Relaxed structures: Fm-3m TbN(100) on C2/c BiVO4(010)

2 cells of TbN(100) on 1 of BiVO4(010), with [010] along [001]; the film is strained by +4.1% and +4.0% in the plane and −1.7% along its normal. The learned potential PET-MAD placed the film on the substrate, for up to three pairs of terminations. DFT then relaxed up to 6 Å on each side of the interface, with the rest of the substrate held and the rest of the film rigid, and the same atoms of each slab alone.

The interface (8 Bi, 18 N, 32 O, 18 Tb and 8 V atoms), relaxed in r2SCAN+rVV10:
84
Lattice="5.1104 0 0 0.0016 5.1177 0 0 0 57.6" pbc="T T F"
O 2.017 1.145 7.062
O 0.517 3.979 7.067
V 1.276 0.001 8.004
Bi 3.841 2.563 8.038
O 5.075 0.831 8.91
O 2.606 4.291 8.891
O 2.585 1.801 9.85
O 5.09 3.321 9.843
V 1.279 2.558 10.745
Bi 3.837 5.117 10.747
O 0.594 1.327 11.691
O 1.96 3.794 11.685
O 3.12 1.288 12.793
O 4.547 3.829 12.793
Bi 1.278 0 13.71
V 3.834 2.559 13.715
O 0 1.835 14.631
O 2.557 3.282 14.631
O 2.556 0.724 15.67
O 0.001 4.394 15.67
V 3.833 0 16.586
Bi 1.278 2.559 16.591
O 4.546 1.271 17.508
O 3.121 3.847 17.508
O 1.991 1.271 18.575
O 0.566 3.847 18.575
V 1.278 0 19.497
Bi 3.834 2.559 19.492
O 0.001 0.724 20.413
O 2.556 4.394 20.413
O 2.555 1.835 21.452
O 0.001 3.282 21.452
Bi 3.833 0 22.373
V 1.278 2.559 22.368
O 0.565 1.288 23.29
O 1.992 3.83 23.29
O 3.139 1.32 24.394
O 4.541 3.811 24.384
V 3.825 2.571 25.331
Bi 1.261 5.115 25.275
O 2.508 3.304 26.215
O 5.094 1.788 26.25
O 5.067 4.29 27.13
O 2.506 0.802 27.274
Bi 1.227 2.562 28.095
V 3.831 5.093 28.079
O 4.714 1.073 29.03
O 3.112 3.879 29.01
Tb 0.255 1.026 31.32
Tb 2.711 3.524 31.318
N 2.592 1.15 31.404
N 0.312 3.563 31.369
N 0.148 1.013 33.696
Tb 2.774 1 33.693
Tb 0.177 3.583 33.689
N 2.791 3.617 33.7
Tb 0.194 1.025 36.109
N 2.749 1.025 36.109
N 0.194 3.584 36.109
Tb 2.75 3.584 36.109
N 0.194 1.025 38.525
Tb 2.749 1.025 38.525
Tb 0.194 3.584 38.525
N 2.75 3.584 38.525
Tb 0.194 1.025 40.942
N 2.749 1.025 40.942
N 0.194 3.584 40.942
Tb 2.75 3.584 40.942
N 0.194 1.025 43.358
Tb 2.749 1.025 43.358
Tb 0.194 3.584 43.358
N 2.75 3.584 43.358
Tb 0.194 1.025 45.775
N 2.749 1.025 45.775
N 0.194 3.584 45.775
Tb 2.75 3.584 45.775
N 0.189 1.025 48.198
Tb 2.752 1.024 48.182
Tb 0.198 3.582 48.182
N 2.745 3.584 48.198
Tb 0.195 1.02 50.495
N 2.741 1.022 50.474
N 0.187 3.581 50.474
Tb 2.751 3.579 50.495

The strained slab of Fm-3m TbN(100) alone (18 N and 18 Tb atoms), relaxed in r2SCAN+rVV10:
36
Lattice="5.1104 0 0 0.0016 5.1177 0 0 0 33.6" pbc="T T F"
Tb 0.213 1.023 7.206
N 2.692 1.09 7.247
N 0.138 3.649 7.247
Tb 2.768 3.582 7.207
N 0.185 1.047 9.517
Tb 2.75 1.04 9.543
Tb 0.196 3.599 9.543
N 2.741 3.607 9.516
Tb 0.188 1.047 11.967
N 2.743 1.047 11.967
N 0.188 3.606 11.967
Tb 2.744 3.606 11.967
N 0.188 1.047 14.383
Tb 2.743 1.047 14.383
Tb 0.188 3.606 14.383
N 2.744 3.606 14.383
Tb 0.188 1.047 16.8
N 2.743 1.047 16.8
N 0.188 3.606 16.8
Tb 2.744 3.606 16.8
N 0.188 1.047 19.216
Tb 2.743 1.047 19.216
Tb 0.188 3.606 19.216
N 2.744 3.606 19.216
Tb 0.188 1.047 21.633
N 2.743 1.047 21.633
N 0.188 3.606 21.633
Tb 2.744 3.606 21.633
Tb 2.746 1.045 24.04
Tb 0.192 3.604 24.04
N 0.183 1.047 24.056
N 2.739 3.605 24.056
N 2.735 1.044 26.332
N 0.181 3.603 26.332
Tb 0.189 1.042 26.353
Tb 2.745 3.601 26.353

The interface (8 Bi, 18 N, 32 O, 18 Tb and 8 V atoms), relaxed in r2SCAN+rVV10:
84
Lattice="5.1104 0 0 0.0016 5.1177 0 0 0 57.6" pbc="T T F"
O 2.406 1.825 7.052
O 0.123 3.327 7.081
V 1.275 2.559 8.007
Bi 3.843 5.098 8.038
O 0.452 1.229 8.893
O 2.111 3.873 8.905
O 3.075 1.259 9.85
O 4.592 3.86 9.851
V 3.83 2.558 10.749
Bi 1.28 0.001 10.753
O 5.068 1.871 11.69
O 2.597 3.245 11.695
O 2.556 0.724 12.781
O 0.001 4.394 12.781
V 3.833 0 13.697
Bi 1.278 2.559 13.702
O 4.546 1.271 14.619
O 3.121 3.847 14.619
O 1.991 1.271 15.687
O 0.566 3.847 15.687
V 1.278 0 16.609
Bi 3.834 2.559 16.604
O 0.001 0.724 17.525
O 2.556 4.394 17.525
O 2.555 1.835 18.564
O 0.001 3.282 18.564
Bi 3.833 0 19.485
V 1.278 2.559 19.48
O 0.565 1.288 20.401
O 1.992 3.83 20.401
O 3.12 1.288 21.469
O 4.547 3.829 21.469
Bi 1.278 0 22.386
V 3.834 2.559 22.391
O 0 1.835 23.307
O 2.557 3.282 23.307
O 2.593 0.7 24.394
O 5.087 4.404 24.384
V 3.844 0.009 25.331
Bi 1.274 2.579 25.276
O 4.573 1.324 26.216
O 3.065 3.862 26.253
O 0.45 3.89 27.133
O 2.075 1.329 27.29
V 1.248 0.002 28.087
Bi 3.833 2.61 28.102
O 0.029 0.716 29.017
O 2.344 4.228 29.038
Tb 4.808 1.126 31.325
Tb 2.318 3.581 31.328
N 2.421 1.242 31.412
N 4.826 3.52 31.377
N 4.892 1.041 33.707
Tb 2.285 1.058 33.7
N 2.293 3.69 33.704
Tb 4.867 3.661 33.697
N 2.307 1.084 36.116
Tb 4.863 1.084 36.116
Tb 2.308 3.643 36.116
N 4.864 3.643 36.116
Tb 2.307 1.084 38.533
N 4.863 1.084 38.533
N 2.308 3.643 38.533
Tb 4.864 3.643 38.533
N 2.307 1.084 40.949
Tb 4.863 1.084 40.949
Tb 2.308 3.643 40.949
N 4.864 3.643 40.949
Tb 2.307 1.084 43.366
N 4.863 1.084 43.366
N 2.308 3.643 43.366
Tb 4.864 3.643 43.366
N 2.307 1.084 45.782
Tb 4.863 1.084 45.782
Tb 2.308 3.643 45.782
N 4.864 3.643 45.782
Tb 2.311 1.082 48.19
N 4.858 1.083 48.206
N 2.304 3.642 48.206
Tb 4.867 3.641 48.19
N 2.3 1.081 50.481
Tb 4.864 1.079 50.503
Tb 2.31 3.638 50.503
N 4.856 3.64 50.481
